Relaxed structures from a DFT study of the etch step (*Si)2(*SiF)SiF + HF(g) → (*Si)(*SiF)SiF2 + *SiH (HF breaking the Si-Si back bond; biaxially strained by -2%) on Si(100)-(2×1), with one F on each dimer atom

They can include metastable forms, forms that only their symmetry keeps from distorting, and reference structures, such as a clean host or a free molecule. Many lattices were held, and may come from another functional. Learned potentials proposed many of the starting structures, and made any amorphous part.

A slab (9 F, 17 H and 56 Si atoms), relaxed in r2SCAN+rVV10 with the first 32 atoms held:
82
Lattice="10.6541 0 0 0 10.6541 0 0 0 25" pbc="T T F"
H 0.789 0.789 6.004
H 6.115 0.788 6
H 1.874 1.874 6.004
H 7.203 1.876 6
H 3.453 3.453 6.004
H 8.778 3.451 6
H 4.538 4.538 6.004
H 9.866 4.539 6
H 0.788 6.115 6
H 6.117 6.117 6.004
H 1.876 7.203 6
H 7.201 7.201 6.004
H 3.451 8.778 6
H 8.78 8.78 6.004
H 4.539 9.866 6
H 9.865 9.865 6.004
Si 0 0 6.927
Si 5.327 0 6.927
Si 2.663 2.663 6.927
Si 7.99 2.663 6.927
Si 0 5.327 6.927
Si 5.327 5.327 6.927
Si 2.663 7.99 6.927
Si 7.99 7.99 6.927
Si 3.995 1.332 8.286
Si 9.322 1.332 8.286
Si 1.332 3.995 8.286
Si 6.659 3.995 8.286
Si 3.995 6.659 8.286
Si 9.322 6.659 8.286
Si 1.332 9.322 8.286
Si 6.659 9.322 8.286
Si 7.971 0.022 9.662
Si 5.347 2.646 9.663
Si 10.631 2.683 9.663
Si 2.649 5.345 9.662
Si 8.007 5.309 9.664
Si 0.021 7.971 9.662
Si 5.309 8.007 9.665
Si 2.683 10.633 9.662
Si 1.33 1.329 10.968
Si 4.001 3.998 10.978
Si 6.655 6.654 10.982
Si 9.324 9.326 10.969
Si 6.66 1.336 11.101
Si 9.316 3.993 11.102
Si 1.339 6.66 11.097
Si 3.998 9.321 11.101
Si 0.001 -0.001 12.321
Si 2.661 2.662 12.311
Si 5.331 5.32 12.343
Si 7.991 7.997 12.315
Si 5.326 0.007 12.502
Si 7.982 2.668 12.518
Si 0.004 5.326 12.491
Si 2.672 7.987 12.51
Si 9.374 1.285 13.797
Si 3.947 1.391 13.79
Si 1.383 3.948 13.782
Si 6.606 4.04 13.836
Si 4.046 6.607 13.818
Si 9.282 6.711 13.776
Si 6.715 9.289 13.793
Si 1.289 9.371 13.796
Si 2.189 0.485 15.022
Si 0.484 2.19 15.022
Si 3.122 4.849 15.049
Si 7.541 5.813 15.033
Si 5.836 7.513 15.01
Si 10.182 8.464 15.022
Si 8.483 10.173 15.031
Si 4.829 3.14 15.062
F 2.615 0.068 16.511
F 0.066 2.607 16.513
F 5.235 2.636 16.525
F 2.581 5.293 16.491
F 8.039 5.449 16.51
F 5.434 7.938 16.527
F 10.597 8.041 16.512
F 8.068 10.578 16.526
F 5.285 5.37 17.174
H 5.175 6.248 17.464

A slab (9 F, 17 H and 56 Si atoms), relaxed in r2SCAN+rVV10 with the first 32 atoms held:
82
Lattice="10.6541 0 0 0 10.6541 0 0 0 25" pbc="T T F"
H 0.789 0.789 6.004
H 6.115 0.788 6
H 1.874 1.874 6.004
H 7.203 1.876 6
H 3.453 3.453 6.004
H 8.778 3.451 6
H 4.538 4.538 6.004
H 9.866 4.539 6
H 0.788 6.115 6
H 6.117 6.117 6.004
H 1.876 7.203 6
H 7.201 7.201 6.004
H 3.451 8.778 6
H 8.78 8.78 6.004
H 4.539 9.866 6
H 9.865 9.865 6.004
Si 0 0 6.927
Si 5.327 0 6.927
Si 2.663 2.663 6.927
Si 7.99 2.663 6.927
Si 0 5.327 6.927
Si 5.327 5.327 6.927
Si 2.663 7.99 6.927
Si 7.99 7.99 6.927
Si 3.995 1.332 8.286
Si 9.322 1.332 8.286
Si 1.332 3.995 8.286
Si 6.659 3.995 8.286
Si 3.995 6.659 8.286
Si 9.322 6.659 8.286
Si 1.332 9.322 8.286
Si 6.659 9.322 8.286
Si 7.974 0.016 9.664
Si 5.347 2.645 9.661
Si 10.636 2.684 9.663
Si 2.642 5.347 9.664
Si 8.01 5.309 9.664
Si 0.018 7.971 9.664
Si 5.311 8.007 9.664
Si 2.683 10.634 9.662
Si 1.335 1.333 10.973
Si 3.997 3.996 10.971
Si 6.664 6.662 10.981
Si 9.32 9.317 10.98
Si 6.66 1.332 11.097
Si 9.331 4.003 11.101
Si 1.324 6.655 11.104
Si 3.994 9.317 11.098
Si 0.003 0 12.32
Si 2.667 2.665 12.32
Si 5.323 5.331 12.321
Si 8.003 7.979 12.341
Si 7.995 2.669 12.495
Si 10.652 5.331 12.527
Si 2.659 7.986 12.504
Si 5.329 10.649 12.497
Si 9.366 1.285 13.79
Si 3.952 1.373 13.789
Si 1.394 3.951 13.803
Si 6.616 4.047 13.786
Si 4.035 6.607 13.803
Si 9.274 6.7 13.842
Si 6.705 9.274 13.795
Si 1.277 9.364 13.797
Si 2.192 0.467 15.025
Si 0.493 2.173 15.001
Si 4.866 3.13 15.016
Si 3.165 4.828 15.043
Si 7.488 5.807 15.047
Si 5.795 7.517 15.029
Si 8.464 10.181 15.026
Si 10.17 8.483 15.052
F 10.609 5.258 16.137
F 2.606 0.06 16.519
F 0.073 2.626 16.509
F 5.29 2.715 16.506
F 5.378 7.941 16.518
F 8.054 10.613 16.515
F 2.81 5.198 16.561
F 7.817 5.371 16.556
F 10.588 8.15 16.561
H 10.534 4.495 16.669

A slab (9 F, 17 H and 56 Si atoms), relaxed in r2SCAN+rVV10 with the first 32 atoms held:
82
Lattice="10.6541 0 0 0 10.6541 0 0 0 25" pbc="T T F"
H 0.789 0.789 6.004
H 6.115 0.788 6
H 1.874 1.874 6.004
H 7.203 1.876 6
H 3.453 3.453 6.004
H 8.778 3.451 6
H 4.538 4.538 6.004
H 9.866 4.539 6
H 0.788 6.115 6
H 6.117 6.117 6.004
H 1.876 7.203 6
H 7.201 7.201 6.004
H 3.451 8.778 6
H 8.78 8.78 6.004
H 4.539 9.866 6
H 9.865 9.865 6.004
Si 0 0 6.927
Si 5.327 0 6.927
Si 2.663 2.663 6.927
Si 7.99 2.663 6.927
Si 0 5.327 6.927
Si 5.327 5.327 6.927
Si 2.663 7.99 6.927
Si 7.99 7.99 6.927
Si 3.995 1.332 8.286
Si 9.322 1.332 8.286
Si 1.332 3.995 8.286
Si 6.659 3.995 8.286
Si 3.995 6.659 8.286
Si 9.322 6.659 8.286
Si 1.332 9.322 8.286
Si 6.659 9.322 8.286
Si 2.666 0.013 9.654
Si 7.967 0.019 9.663
Si 5.334 2.645 9.665
Si 10.64 2.683 9.673
Si 2.64 5.343 9.665
Si 8.035 5.296 9.668
Si 0.018 7.958 9.662
Si 5.313 8.007 9.653
Si 1.336 1.355 11.011
Si 3.969 3.98 10.986
Si 6.673 6.651 10.954
Si 9.316 9.308 10.963
Si 3.999 9.359 11.046
Si 6.648 1.334 11.097
Si 9.357 3.999 11.137
Si 1.326 6.645 11.111
Si 5.324 5.326 12.28
Si 7.994 7.969 12.32
Si 10.636 10.645 12.306
Si 2.662 2.676 12.404
Si 2.653 8.058 12.422
Si 7.969 2.673 12.497
Si 5.318 10.64 12.497
Si 0.049 5.31 12.593
Si 4.054 6.695 13.656
Si 9.296 1.227 13.758
Si 3.938 1.327 13.83
Si 6.576 4.056 13.782
Si 9.257 6.686 13.819
Si 6.673 9.226 13.783
Si 1.262 9.358 13.778
Si 1.379 3.888 13.961
H 3.084 5.766 14.292
Si 2.135 0.442 15.05
Si 0.365 2.084 15.036
Si 7.473 5.798 15.043
Si 5.752 7.487 15.038
Si 10.158 8.458 15.023
Si 8.425 10.131 15.018
Si 4.971 2.996 15.098
Si 2.969 4.126 15.741
F 5.66 2.422 16.43
F 10.483 2.456 16.499
F 7.864 5.365 16.534
F 5.317 7.933 16.51
F 10.586 8.057 16.515
F 2.537 10.645 16.531
F 8.016 10.55 16.507
F 3.057 5.476 16.58
F 2.478 3.062 16.84
